Relaxed structures from a DFT study of these cases:
- a 2-atom Ag cluster on Co(0001)
- a single Ag adatom on Co(0001)
- a 3-atom Ag cluster on Co(0001)
- a 4-atom Ag cluster on Co(0001)

They can include metastable forms and reference structures, such as a clean host or a free molecule. Learned potentials proposed many of the starting structures, and made any amorphous part.

A slab (AgCo64, net moment 111.1 μB), relaxed in RPBE with the first 32 atoms held:
65
Lattice="10.0624 0 0 5.0312 8.7143 0 0 0 25.014" pbc="T T F"
Co 0 0 2.042
Co 2.516 0 2.042
Co 5.031 0 2.042
Co 7.547 0 2.042
Co 1.258 2.179 2.042
Co 3.773 2.179 2.042
Co 6.289 2.179 2.042
Co 8.804 2.179 2.042
Co 2.516 4.357 2.042
Co 5.031 4.357 2.042
Co 7.547 4.357 2.042
Co 10.062 4.357 2.042
Co 3.773 6.536 2.042
Co 6.289 6.536 2.042
Co 8.804 6.536 2.042
Co 11.32 6.536 2.042
Co 2.516 1.452 4.087
Co 5.031 1.452 4.087
Co 7.547 1.452 4.087
Co 10.062 1.452 4.087
Co 3.773 3.631 4.087
Co 6.289 3.631 4.087
Co 8.804 3.631 4.087
Co 11.32 3.631 4.087
Co 5.031 5.81 4.087
Co 7.547 5.81 4.087
Co 10.062 5.81 4.087
Co 12.578 5.81 4.087
Co 6.289 7.988 4.087
Co 8.804 7.988 4.087
Co 11.32 7.988 4.087
Co 13.836 7.988 4.087
Co 2.515 0 6.175
Co 7.547 0 6.174
Co 10.063 0.004 6.179
Co 1.258 2.179 6.176
Co 3.772 2.18 6.176
Co 6.291 2.18 6.176
Co 8.806 2.179 6.176
Co 2.516 4.358 6.176
Co 5.032 4.358 6.174
Co 7.547 4.358 6.176
Co 10.063 4.357 6.175
Co 6.293 6.534 6.179
Co 8.804 6.536 6.176
Co 11.321 6.536 6.176
Co 13.833 6.534 6.179
Co 10.063 8.713 6.176
Co 2.516 1.453 8.135
Co 5.031 1.452 8.132
Co 7.546 1.452 8.135
Co 3.774 3.63 8.135
Co 6.289 3.631 8.135
Co 8.793 3.625 8.142
Co 11.331 3.624 8.142
Co 5.031 5.809 8.136
Co 10.062 5.822 8.142
Co 6.289 7.988 8.137
Co 8.805 7.989 8.135
Co 11.319 7.989 8.135
Co 13.836 7.988 8.136
Co 10.062 1.457 8.152
Co 7.551 5.808 8.152
Co 12.574 5.807 8.152
Ag 10.062 4.356 10.367

A slab (AgCo64, net moment 111 μB), relaxed in RPBE with the first 32 atoms held:
65
Lattice="10.0624 0 0 5.0312 8.7143 0 0 0 25.014" pbc="T T F"
Co 0 0 2.042
Co 2.516 0 2.042
Co 5.031 0 2.042
Co 7.547 0 2.042
Co 1.258 2.179 2.042
Co 3.773 2.179 2.042
Co 6.289 2.179 2.042
Co 8.804 2.179 2.042
Co 2.516 4.357 2.042
Co 5.031 4.357 2.042
Co 7.547 4.357 2.042
Co 10.062 4.357 2.042
Co 3.773 6.536 2.042
Co 6.289 6.536 2.042
Co 8.804 6.536 2.042
Co 11.32 6.536 2.042
Co 2.516 1.452 4.087
Co 5.031 1.452 4.087
Co 7.547 1.452 4.087
Co 10.062 1.452 4.087
Co 3.773 3.631 4.087
Co 6.289 3.631 4.087
Co 8.804 3.631 4.087
Co 11.32 3.631 4.087
Co 5.031 5.81 4.087
Co 7.547 5.81 4.087
Co 10.062 5.81 4.087
Co 12.578 5.81 4.087
Co 6.289 7.988 4.087
Co 8.804 7.988 4.087
Co 11.32 7.988 4.087
Co 13.836 7.988 4.087
Co 2.515 0 6.176
Co 5.032 -0.001 6.175
Co 1.259 2.178 6.171
Co 3.774 2.18 6.175
Co 6.288 2.178 6.171
Co 8.805 2.177 6.172
Co 2.518 4.356 6.18
Co 5.029 4.356 6.18
Co 7.546 4.358 6.172
Co 10.064 4.358 6.172
Co 3.774 6.536 6.177
Co 6.289 6.539 6.18
Co 8.805 6.537 6.172
Co 11.32 6.539 6.18
Co 5.034 8.713 6.18
Co 12.576 8.713 6.18
Co 2.506 1.458 8.141
Co 5.041 1.458 8.14
Co 7.548 1.453 8.136
Co 10.061 1.453 8.136
Co 6.29 3.632 8.136
Co 8.805 3.631 8.13
Co 11.319 3.632 8.136
Co 5.031 5.809 8.135
Co 7.547 5.808 8.136
Co 10.062 5.808 8.136
Co 12.578 5.81 8.135
Co 8.804 7.977 8.141
Co 13.836 7.988 8.135
Co 3.773 3.622 8.152
Co 6.296 7.992 8.152
Co 11.313 7.992 8.152
Ag 3.775 0.727 10.372

A slab (AgCo64, net moment 117 μB), relaxed in r2SCAN+rVV10 with the first 32 atoms held:
65
Lattice="9.8556 0 0 4.9278 8.5352 0 0 0 24.5" pbc="T T F"
Co 0 0 2
Co 2.464 0 2
Co 4.928 0 2
Co 7.392 0 2
Co 1.232 2.134 2
Co 3.695 2.134 2
Co 6.16 2.134 2
Co 8.623 2.134 2
Co 2.464 4.268 2
Co 4.928 4.268 2
Co 7.392 4.268 2
Co 9.855 4.268 2
Co 3.695 6.402 2
Co 6.16 6.402 2
Co 8.623 6.402 2
Co 11.087 6.402 2
Co 2.464 1.422 4.003
Co 4.928 1.422 4.003
Co 7.392 1.422 4.003
Co 9.855 1.422 4.003
Co 3.695 3.556 4.003
Co 6.16 3.556 4.003
Co 8.623 3.556 4.003
Co 11.087 3.556 4.003
Co 4.928 5.691 4.003
Co 7.392 5.691 4.003
Co 9.855 5.691 4.003
Co 12.32 5.691 4.003
Co 6.16 7.824 4.003
Co 8.623 7.824 4.003
Co 11.087 7.824 4.003
Co 13.552 7.824 4.003
Co 2.462 -0.001 6.069
Co 7.393 -0.001 6.069
Co 9.856 0.002 6.077
Co 1.231 2.131 6.069
Co 3.695 2.135 6.07
Co 6.161 2.135 6.069
Co 8.625 2.131 6.07
Co 2.466 4.27 6.07
Co 4.928 4.269 6.069
Co 7.39 4.27 6.07
Co 9.856 4.268 6.065
Co 6.162 6.401 6.077
Co 8.621 6.402 6.07
Co 11.091 6.402 6.07
Co 13.55 6.401 6.077
Co 9.856 8.534 6.07
Co 2.464 1.423 7.995
Co 4.928 1.423 7.992
Co 7.392 1.423 7.995
Co 9.856 1.434 8.014
Co 8.607 3.547 7.994
Co 11.104 3.547 7.994
Co 3.696 3.557 7.996
Co 6.16 3.557 7.995
Co 4.928 5.689 7.999
Co 7.402 5.685 8.014
Co 9.856 5.709 7.995
Co 12.31 5.685 8.014
Co 6.161 7.824 7.999
Co 8.624 7.824 7.996
Co 11.088 7.824 7.996
Co 13.551 7.825 7.999
Ag 9.856 4.268 10.135

A slab (Ag2Co64, net moment 111.2 μB), relaxed in RPBE with the first 32 atoms held:
66
Lattice="10.0624 0 0 5.0312 8.7143 0 0 0 25.014" pbc="T T F"
Co 0 0 2.042
Co 2.516 0 2.042
Co 5.031 0 2.042
Co 7.547 0 2.042
Co 1.258 2.179 2.042
Co 3.773 2.179 2.042
Co 6.289 2.179 2.042
Co 8.804 2.179 2.042
Co 2.516 4.357 2.042
Co 5.031 4.357 2.042
Co 7.547 4.357 2.042
Co 10.062 4.357 2.042
Co 3.773 6.536 2.042
Co 6.289 6.536 2.042
Co 8.804 6.536 2.042
Co 11.32 6.536 2.042
Co 2.516 1.452 4.087
Co 5.031 1.452 4.087
Co 7.547 1.452 4.087
Co 10.062 1.452 4.087
Co 3.773 3.631 4.087
Co 6.289 3.631 4.087
Co 8.804 3.631 4.087
Co 11.32 3.631 4.087
Co 5.031 5.81 4.087
Co 7.547 5.81 4.087
Co 10.062 5.81 4.087
Co 12.578 5.81 4.087
Co 6.289 7.988 4.087
Co 8.804 7.988 4.087
Co 11.32 7.988 4.087
Co 13.836 7.988 4.087
Co 2.515 0 6.172
Co 5.031 0.002 6.177
Co 7.547 -0.001 6.169
Co 10.062 0.005 6.179
Co 3.775 2.178 6.177
Co 6.288 2.178 6.174
Co 8.805 2.18 6.178
Co 11.318 2.177 6.175
Co 2.516 4.357 6.172
Co 5.031 4.358 6.168
Co 7.548 4.357 6.178
Co 10.061 4.356 6.174
Co 6.293 6.533 6.179
Co 8.802 6.535 6.175
Co 11.32 6.536 6.171
Co 13.833 6.534 6.177
Co 7.542 1.437 8.136
Co 2.516 1.452 8.13
Co 5.039 1.457 8.149
Co 3.772 3.631 8.134
Co 6.273 3.635 8.135
Co 11.336 3.625 8.139
Co 5.029 5.81 8.134
Co 10.066 5.827 8.137
Co 6.289 7.988 8.133
Co 8.805 7.989 8.131
Co 11.32 7.987 8.134
Co 13.835 7.986 8.134
Co 10.058 1.455 8.156
Co 8.805 3.631 8.159
Co 7.548 5.804 8.158
Co 12.571 5.806 8.151
Ag 7.534 2.902 10.397
Ag 10.076 4.373 10.392

A slab (Ag2Co64, net moment 111.2 μB), relaxed in RPBE with the first 32 atoms held:
66
Lattice="10.0624 0 0 5.0312 8.7143 0 0 0 25.014" pbc="T T F"
Co 0 0 2.042
Co 2.516 0 2.042
Co 5.031 0 2.042
Co 7.547 0 2.042
Co 1.258 2.179 2.042
Co 3.773 2.179 2.042
Co 6.289 2.179 2.042
Co 8.804 2.179 2.042
Co 2.516 4.357 2.042
Co 5.031 4.357 2.042
Co 7.547 4.357 2.042
Co 10.062 4.357 2.042
Co 3.773 6.536 2.042
Co 6.289 6.536 2.042
Co 8.804 6.536 2.042
Co 11.32 6.536 2.042
Co 2.516 1.452 4.087
Co 5.031 1.452 4.087
Co 7.547 1.452 4.087
Co 10.062 1.452 4.087
Co 3.773 3.631 4.087
Co 6.289 3.631 4.087
Co 8.804 3.631 4.087
Co 11.32 3.631 4.087
Co 5.031 5.81 4.087
Co 7.547 5.81 4.087
Co 10.062 5.81 4.087
Co 12.578 5.81 4.087
Co 6.289 7.988 4.087
Co 8.804 7.988 4.087
Co 11.32 7.988 4.087
Co 13.836 7.988 4.087
Co 5.029 0.002 6.179
Co 7.55 0.001 6.179
Co 3.777 2.18 6.173
Co 6.285 2.18 6.189
Co 8.805 2.175 6.177
Co 11.316 2.18 6.17
Co 2.516 4.358 6.174
Co 5.032 4.354 6.169
Co 7.545 4.358 6.177
Co 10.06 4.358 6.172
Co 6.288 6.542 6.182
Co 8.803 6.536 6.172
Co 11.318 6.538 6.173
Co 13.832 6.539 6.169
Co 5.038 8.711 6.192
Co 7.543 8.713 6.183
Co 2.513 1.478 8.121
Co 7.546 1.452 8.141
Co 10.064 1.453 8.148
Co 3.773 3.635 8.136
Co 8.805 3.629 8.136
Co 11.32 3.633 8.13
Co 5.01 5.8 8.117
Co 7.555 5.799 8.146
Co 10.061 5.809 8.129
Co 12.575 5.812 8.13
Co 8.82 7.98 8.146
Co 11.322 7.989 8.137
Co 13.839 7.984 8.148
Co 5.016 1.45 8.162
Co 6.287 3.637 8.159
Co 6.294 7.988 8.199
Ag 2.65 0.131 10.404
Ag 6.216 6.354 10.402

A slab (Ag2Co64, net moment 117.3 μB), relaxed in r2SCAN+rVV10 with the first 32 atoms held:
66
Lattice="9.8556 0 0 4.9278 8.5352 0 0 0 24.5" pbc="T T F"
Co 0 0 2
Co 2.464 0 2
Co 4.928 0 2
Co 7.392 0 2
Co 1.232 2.134 2
Co 3.695 2.134 2
Co 6.16 2.134 2
Co 8.623 2.134 2
Co 2.464 4.268 2
Co 4.928 4.268 2
Co 7.392 4.268 2
Co 9.855 4.268 2
Co 3.695 6.402 2
Co 6.16 6.402 2
Co 8.623 6.402 2
Co 11.087 6.402 2
Co 2.464 1.422 4.003
Co 4.928 1.422 4.003
Co 7.392 1.422 4.003
Co 9.855 1.422 4.003
Co 3.695 3.556 4.003
Co 6.16 3.556 4.003
Co 8.623 3.556 4.003
Co 11.087 3.556 4.003
Co 4.928 5.691 4.003
Co 7.392 5.691 4.003
Co 9.855 5.691 4.003
Co 12.32 5.691 4.003
Co 6.16 7.824 4.003
Co 8.623 7.824 4.003
Co 11.087 7.824 4.003
Co 13.552 7.824 4.003
Co 2.464 0 6.068
Co 4.929 0.002 6.077
Co 9.855 0.003 6.079
Co 3.698 2.134 6.077
Co 6.158 2.133 6.068
Co 8.627 2.133 6.072
Co 11.085 2.131 6.073
Co 2.467 4.27 6.071
Co 4.924 4.271 6.065
Co 7.393 4.271 6.072
Co 9.857 4.269 6.067
Co 6.162 6.399 6.079
Co 8.62 6.401 6.073
Co 11.091 6.403 6.07
Co 13.549 6.4 6.078
Co 12.321 8.531 6.065
Co 2.463 1.424 7.994
Co 4.937 1.428 8.017
Co 7.388 1.407 7.989
Co 9.851 1.429 8.023
Co 11.104 3.548 7.995
Co 3.696 3.556 8
Co 6.144 3.562 7.989
Co 8.618 3.553 8.007
Co 4.927 5.688 8
Co 7.395 5.683 8.024
Co 9.857 5.709 7.994
Co 12.309 5.684 8.016
Co 6.161 7.824 7.996
Co 8.624 7.823 7.993
Co 11.087 7.824 8
Co 13.549 7.824 8
Ag 7.384 2.843 10.173
Ag 9.855 4.269 10.175

A slab (Ag3Co64, net moment 111.6 μB), relaxed in RPBE with the first 32 atoms held:
67
Lattice="10.0624 0 0 5.0312 8.7143 0 0 0 25.014" pbc="T T F"
Co 0 0 2.042
Co 2.516 0 2.042
Co 5.031 0 2.042
Co 7.547 0 2.042
Co 1.258 2.179 2.042
Co 3.773 2.179 2.042
Co 6.289 2.179 2.042
Co 8.804 2.179 2.042
Co 2.516 4.357 2.042
Co 5.031 4.357 2.042
Co 7.547 4.357 2.042
Co 10.062 4.357 2.042
Co 3.773 6.536 2.042
Co 6.289 6.536 2.042
Co 8.804 6.536 2.042
Co 11.32 6.536 2.042
Co 2.516 1.452 4.087
Co 5.031 1.452 4.087
Co 7.547 1.452 4.087
Co 10.062 1.452 4.087
Co 3.773 3.631 4.087
Co 6.289 3.631 4.087
Co 8.804 3.631 4.087
Co 11.32 3.631 4.087
Co 5.031 5.81 4.087
Co 7.547 5.81 4.087
Co 10.062 5.81 4.087
Co 12.578 5.81 4.087
Co 6.289 7.988 4.087
Co 8.804 7.988 4.087
Co 11.32 7.988 4.087
Co 13.836 7.988 4.087
Co 5.031 0 6.185
Co 1.264 2.18 6.162
Co 3.774 2.18 6.185
Co 6.29 2.179 6.185
Co 8.799 2.18 6.163
Co 2.519 4.352 6.163
Co 5.032 4.361 6.187
Co 7.545 4.352 6.162
Co 10.063 4.358 6.171
Co 3.779 6.538 6.181
Co 6.286 6.539 6.181
Co 8.809 6.541 6.163
Co 11.317 6.541 6.162
Co 5.031 8.71 6.181
Co 7.544 8.713 6.187
Co 12.582 8.713 6.187
Co 5.031 1.452 8.143
Co 10.063 1.482 8.101
Co 8.804 3.631 8.129
Co 11.321 3.631 8.129
Co 7.573 5.794 8.101
Co 10.062 5.81 8.129
Co 12.551 5.795 8.1
Co 2.51 1.455 8.152
Co 7.554 1.453 8.154
Co 3.769 3.638 8.154
Co 6.294 3.635 8.152
Co 5.035 5.796 8.181
Co 6.299 7.998 8.181
Co 8.801 7.981 8.154
Co 11.321 7.982 8.152
Co 13.822 7.992 8.181
Ag 10.039 0.23 10.421
Ag 6.501 6.437 10.42
Ag 13.646 6.398 10.421

A slab (Ag3Co64, net moment 111.5 μB), relaxed in RPBE with the first 32 atoms held:
67
Lattice="10.0624 0 0 5.0312 8.7143 0 0 0 25.014" pbc="T T F"
Co 0 0 2.042
Co 2.516 0 2.042
Co 5.031 0 2.042
Co 7.547 0 2.042
Co 1.258 2.179 2.042
Co 3.773 2.179 2.042
Co 6.289 2.179 2.042
Co 8.804 2.179 2.042
Co 2.516 4.357 2.042
Co 5.031 4.357 2.042
Co 7.547 4.357 2.042
Co 10.062 4.357 2.042
Co 3.773 6.536 2.042
Co 6.289 6.536 2.042
Co 8.804 6.536 2.042
Co 11.32 6.536 2.042
Co 2.516 1.452 4.087
Co 5.031 1.452 4.087
Co 7.547 1.452 4.087
Co 10.062 1.452 4.087
Co 3.773 3.631 4.087
Co 6.289 3.631 4.087
Co 8.804 3.631 4.087
Co 11.32 3.631 4.087
Co 5.031 5.81 4.087
Co 7.547 5.81 4.087
Co 10.062 5.81 4.087
Co 12.578 5.81 4.087
Co 6.289 7.988 4.087
Co 8.804 7.988 4.087
Co 11.32 7.988 4.087
Co 13.836 7.988 4.087
Co 5.032 0.001 6.194
Co 3.781 2.178 6.177
Co 6.283 2.178 6.176
Co 8.809 2.181 6.161
Co 11.317 2.182 6.161
Co 2.52 4.36 6.18
Co 5.032 4.357 6.185
Co 7.544 4.36 6.179
Co 10.063 4.353 6.161
Co 3.774 6.536 6.185
Co 6.29 6.536 6.185
Co 8.803 6.542 6.177
Co 11.323 6.542 6.176
Co 5.032 8.71 6.179
Co 7.552 8.71 6.176
Co 12.575 8.71 6.176
Co 2.489 1.467 8.11
Co 7.573 1.468 8.11
Co 10.063 1.453 8.135
Co 8.805 3.631 8.135
Co 11.319 3.631 8.134
Co 5.032 5.81 8.136
Co 10.062 5.779 8.11
Co 5.032 1.463 8.177
Co 3.768 3.625 8.152
Co 6.295 3.625 8.151
Co 7.556 5.808 8.151
Co 12.57 5.808 8.151
Co 6.292 7.997 8.151
Co 8.795 7.983 8.176
Co 11.33 7.983 8.177
Co 13.833 7.997 8.151
Ag 3.578 0.843 10.427
Ag 6.488 0.839 10.427
Ag 10.061 7.034 10.427

A slab (Ag3Co64, net moment 111 μB), relaxed in RPBE with the first 32 atoms held:
67
Lattice="10.0624 0 0 5.0312 8.7143 0 0 0 25.014" pbc="T T F"
Co 0 0 2.042
Co 2.516 0 2.042
Co 5.031 0 2.042
Co 7.547 0 2.042
Co 1.258 2.179 2.042
Co 3.773 2.179 2.042
Co 6.289 2.179 2.042
Co 8.804 2.179 2.042
Co 2.516 4.357 2.042
Co 5.031 4.357 2.042
Co 7.547 4.357 2.042
Co 10.062 4.357 2.042
Co 3.773 6.536 2.042
Co 6.289 6.536 2.042
Co 8.804 6.536 2.042
Co 11.32 6.536 2.042
Co 2.516 1.452 4.087
Co 5.031 1.452 4.087
Co 7.547 1.452 4.087
Co 10.062 1.452 4.087
Co 3.773 3.631 4.087
Co 6.289 3.631 4.087
Co 8.804 3.631 4.087
Co 11.32 3.631 4.087
Co 5.031 5.81 4.087
Co 7.547 5.81 4.087
Co 10.062 5.81 4.087
Co 12.578 5.81 4.087
Co 6.289 7.988 4.087
Co 8.804 7.988 4.087
Co 11.32 7.988 4.087
Co 13.836 7.988 4.087
Co 2.515 0 6.171
Co 5.031 0.002 6.176
Co 10.062 0.003 6.177
Co 1.256 2.176 6.171
Co 3.775 2.178 6.176
Co 6.288 2.179 6.173
Co 8.804 2.177 6.174
Co 2.518 4.358 6.171
Co 5.029 4.359 6.168
Co 7.545 4.357 6.174
Co 10.063 4.358 6.171
Co 6.291 6.534 6.176
Co 8.802 6.535 6.172
Co 11.322 6.536 6.172
Co 13.833 6.534 6.176
Co 12.578 8.711 6.167
Co 7.54 1.444 8.135
Co 2.516 1.456 8.132
Co 3.774 3.632 8.137
Co 6.28 3.628 8.138
Co 8.803 3.63 8.145
Co 11.336 3.631 8.137
Co 5.031 5.807 8.134
Co 7.549 5.805 8.15
Co 10.071 5.82 8.14
Co 6.29 7.988 8.133
Co 8.807 7.986 8.132
Co 11.321 7.987 8.136
Co 13.833 7.989 8.135
Co 5.04 1.457 8.154
Co 10.06 1.457 8.15
Co 12.571 5.805 8.154
Ag 7.562 2.898 10.439
Ag 10.062 4.338 10.431
Ag 8.847 3.573 12.787

A slab (Ag3Co64, net moment 111.1 μB), relaxed in RPBE with the first 32 atoms held:
67
Lattice="10.0624 0 0 5.0312 8.7143 0 0 0 25.014" pbc="T T F"
Co 0 0 2.042
Co 2.516 0 2.042
Co 5.031 0 2.042
Co 7.547 0 2.042
Co 1.258 2.179 2.042
Co 3.773 2.179 2.042
Co 6.289 2.179 2.042
Co 8.804 2.179 2.042
Co 2.516 4.357 2.042
Co 5.031 4.357 2.042
Co 7.547 4.357 2.042
Co 10.062 4.357 2.042
Co 3.773 6.536 2.042
Co 6.289 6.536 2.042
Co 8.804 6.536 2.042
Co 11.32 6.536 2.042
Co 2.516 1.452 4.087
Co 5.031 1.452 4.087
Co 7.547 1.452 4.087
Co 10.062 1.452 4.087
Co 3.773 3.631 4.087
Co 6.289 3.631 4.087
Co 8.804 3.631 4.087
Co 11.32 3.631 4.087
Co 5.031 5.81 4.087
Co 7.547 5.81 4.087
Co 10.062 5.81 4.087
Co 12.578 5.81 4.087
Co 6.289 7.988 4.087
Co 8.804 7.988 4.087
Co 11.32 7.988 4.087
Co 13.836 7.988 4.087
Co 2.516 0.002 6.172
Co 7.547 0.004 6.186
Co 1.261 2.182 6.171
Co 3.772 2.182 6.171
Co 6.291 2.176 6.181
Co 8.804 2.177 6.178
Co 2.515 4.354 6.188
Co 5.029 4.356 6.178
Co 7.546 4.357 6.166
Co 10.066 4.356 6.177
Co 6.288 6.534 6.171
Co 8.806 6.534 6.171
Co 11.322 6.538 6.179
Co 13.834 6.537 6.178
Co 5.03 8.71 6.166
Co 10.064 8.711 6.168
Co 5.012 1.445 8.126
Co 10.083 1.443 8.122
Co 2.516 1.453 8.138
Co 6.283 3.642 8.141
Co 8.808 3.645 8.137
Co 5.031 5.81 8.134
Co 7.547 5.807 8.126
Co 10.063 5.812 8.135
Co 12.577 5.808 8.14
Co 6.288 7.99 8.13
Co 8.806 7.99 8.13
Co 11.317 7.995 8.144
Co 13.84 7.993 8.141
Co 7.552 1.456 8.178
Co 3.779 3.623 8.159
Co 11.31 3.621 8.163
Ag 6.143 2.179 10.439
Ag 9 2.223 10.438
Ag 7.573 2.227 12.8

A slab (Ag3Co64, net moment 117.5 μB), relaxed in r2SCAN+rVV10 with the first 32 atoms held:
67
Lattice="9.8556 0 0 4.9278 8.5352 0 0 0 24.5" pbc="T T F"
Co 0 0 2
Co 2.464 0 2
Co 4.928 0 2
Co 7.392 0 2
Co 1.232 2.134 2
Co 3.695 2.134 2
Co 6.16 2.134 2
Co 8.623 2.134 2
Co 2.464 4.268 2
Co 4.928 4.268 2
Co 7.392 4.268 2
Co 9.855 4.268 2
Co 3.695 6.402 2
Co 6.16 6.402 2
Co 8.623 6.402 2
Co 11.087 6.402 2
Co 2.464 1.422 4.003
Co 4.928 1.422 4.003
Co 7.392 1.422 4.003
Co 9.855 1.422 4.003
Co 3.695 3.556 4.003
Co 6.16 3.556 4.003
Co 8.623 3.556 4.003
Co 11.087 3.556 4.003
Co 4.928 5.691 4.003
Co 7.392 5.691 4.003
Co 9.855 5.691 4.003
Co 12.32 5.691 4.003
Co 6.16 7.824 4.003
Co 8.623 7.824 4.003
Co 11.087 7.824 4.003
Co 13.552 7.824 4.003
Co 2.464 0.001 6.085
Co 4.928 0.001 6.086
Co 7.392 0 6.085
Co 1.241 2.136 6.058
Co 3.697 2.134 6.086
Co 6.159 2.133 6.086
Co 8.615 2.136 6.058
Co 2.467 4.259 6.058
Co 4.928 4.268 6.085
Co 7.39 4.259 6.058
Co 9.856 4.268 6.073
Co 3.703 6.405 6.078
Co 6.154 6.406 6.077
Co 8.63 6.408 6.058
Co 11.082 6.408 6.058
Co 4.928 8.528 6.078
Co 2.454 1.424 8.017
Co 4.928 1.423 8.011
Co 7.404 1.422 8.018
Co 9.857 1.452 7.954
Co 3.691 3.567 8.019
Co 6.166 3.565 8.017
Co 8.623 3.556 7.997
Co 11.088 3.557 7.997
Co 4.931 5.671 8.041
Co 7.417 5.675 7.954
Co 9.856 5.691 7.997
Co 12.294 5.676 7.954
Co 6.176 7.836 8.041
Co 8.617 7.815 8.019
Co 11.092 7.815 8.018
Co 13.534 7.831 8.041
Ag 9.838 0.213 10.203
Ag 6.354 6.306 10.201
Ag 13.374 6.277 10.2

A slab (Ag3Co64, net moment 116.8 μB), relaxed in r2SCAN+rVV10 with the first 32 atoms held:
67
Lattice="9.8556 0 0 4.9278 8.5352 0 0 0 24.5" pbc="T T F"
Co 0 0 2
Co 2.464 0 2
Co 4.928 0 2
Co 7.392 0 2
Co 1.232 2.134 2
Co 3.695 2.134 2
Co 6.16 2.134 2
Co 8.623 2.134 2
Co 2.464 4.268 2
Co 4.928 4.268 2
Co 7.392 4.268 2
Co 9.855 4.268 2
Co 3.695 6.402 2
Co 6.16 6.402 2
Co 8.623 6.402 2
Co 11.087 6.402 2
Co 2.464 1.422 4.003
Co 4.928 1.422 4.003
Co 7.392 1.422 4.003
Co 9.855 1.422 4.003
Co 3.695 3.556 4.003
Co 6.16 3.556 4.003
Co 8.623 3.556 4.003
Co 11.087 3.556 4.003
Co 4.928 5.691 4.003
Co 7.392 5.691 4.003
Co 9.855 5.691 4.003
Co 12.32 5.691 4.003
Co 6.16 7.824 4.003
Co 8.623 7.824 4.003
Co 11.087 7.824 4.003
Co 13.552 7.824 4.003
Co 2.464 0 6.069
Co 4.928 0.002 6.077
Co 9.855 0.003 6.078
Co 1.229 2.131 6.069
Co 3.698 2.133 6.077
Co 6.157 2.132 6.066
Co 8.626 2.132 6.069
Co 2.468 4.269 6.071
Co 4.922 4.271 6.065
Co 7.391 4.271 6.069
Co 9.857 4.268 6.065
Co 6.162 6.399 6.078
Co 8.62 6.4 6.07
Co 11.091 6.403 6.072
Co 13.549 6.4 6.08
Co 12.319 8.528 6.065
Co 2.461 1.426 7.993
Co 4.939 1.428 8.021
Co 7.386 1.41 7.986
Co 9.851 1.429 8.014
Co 3.696 3.556 8.002
Co 6.146 3.557 7.987
Co 8.614 3.551 7.992
Co 11.104 3.555 7.992
Co 4.927 5.684 7.999
Co 7.395 5.683 8.015
Co 9.863 5.704 7.994
Co 12.308 5.683 8.02
Co 6.161 7.824 7.996
Co 8.626 7.818 7.993
Co 11.088 7.824 8.002
Co 13.547 7.825 7.999
Ag 7.392 2.844 10.199
Ag 9.835 4.254 10.192
Ag 8.636 3.523 12.453

A slab (Ag4Co64, net moment 111.8 μB), relaxed in RPBE with the first 32 atoms held:
68
Lattice="10.0624 0 0 5.0312 8.7143 0 0 0 25.014" pbc="T T F"
Co 0 0 2.042
Co 2.516 0 2.042
Co 5.031 0 2.042
Co 7.547 0 2.042
Co 1.258 2.179 2.042
Co 3.773 2.179 2.042
Co 6.289 2.179 2.042
Co 8.804 2.179 2.042
Co 2.516 4.357 2.042
Co 5.031 4.357 2.042
Co 7.547 4.357 2.042
Co 10.062 4.357 2.042
Co 3.773 6.536 2.042
Co 6.289 6.536 2.042
Co 8.804 6.536 2.042
Co 11.32 6.536 2.042
Co 2.516 1.452 4.087
Co 5.031 1.452 4.087
Co 7.547 1.452 4.087
Co 10.062 1.452 4.087
Co 3.773 3.631 4.087
Co 6.289 3.631 4.087
Co 8.804 3.631 4.087
Co 11.32 3.631 4.087
Co 5.031 5.81 4.087
Co 7.547 5.81 4.087
Co 10.062 5.81 4.087
Co 12.578 5.81 4.087
Co 6.289 7.988 4.087
Co 8.804 7.988 4.087
Co 11.32 7.988 4.087
Co 13.836 7.988 4.087
Co 0.004 0.001 6.164
Co 2.514 0.001 6.164
Co 1.259 2.174 6.159
Co 3.773 2.186 6.171
Co 6.29 2.184 6.178
Co 8.807 2.186 6.17
Co 2.521 4.365 6.171
Co 5.036 4.357 6.196
Co 7.544 4.357 6.195
Co 10.059 4.365 6.17
Co 3.771 6.532 6.18
Co 6.29 6.531 6.182
Co 8.809 6.532 6.18
Co 11.321 6.549 6.206
Co 10.07 8.711 6.178
Co 12.573 8.711 6.178
Co 2.513 1.451 8.132
Co 5.004 1.462 8.129
Co 7.575 1.462 8.129
Co 10.066 1.451 8.132
Co 11.321 3.599 8.101
Co 6.29 7.987 8.135
Co 8.782 7.999 8.118
Co 13.86 7.999 8.117
Co 3.762 3.633 8.157
Co 6.29 3.615 8.171
Co 8.817 3.633 8.157
Co 5.03 5.814 8.158
Co 7.549 5.814 8.158
Co 10.056 5.794 8.174
Co 12.586 5.794 8.174
Co 11.321 8.019 8.217
Ag 6.289 1.127 10.432
Ag 11.323 4.802 10.426
Ag 9.85 7.302 10.461
Ag 12.792 7.304 10.461
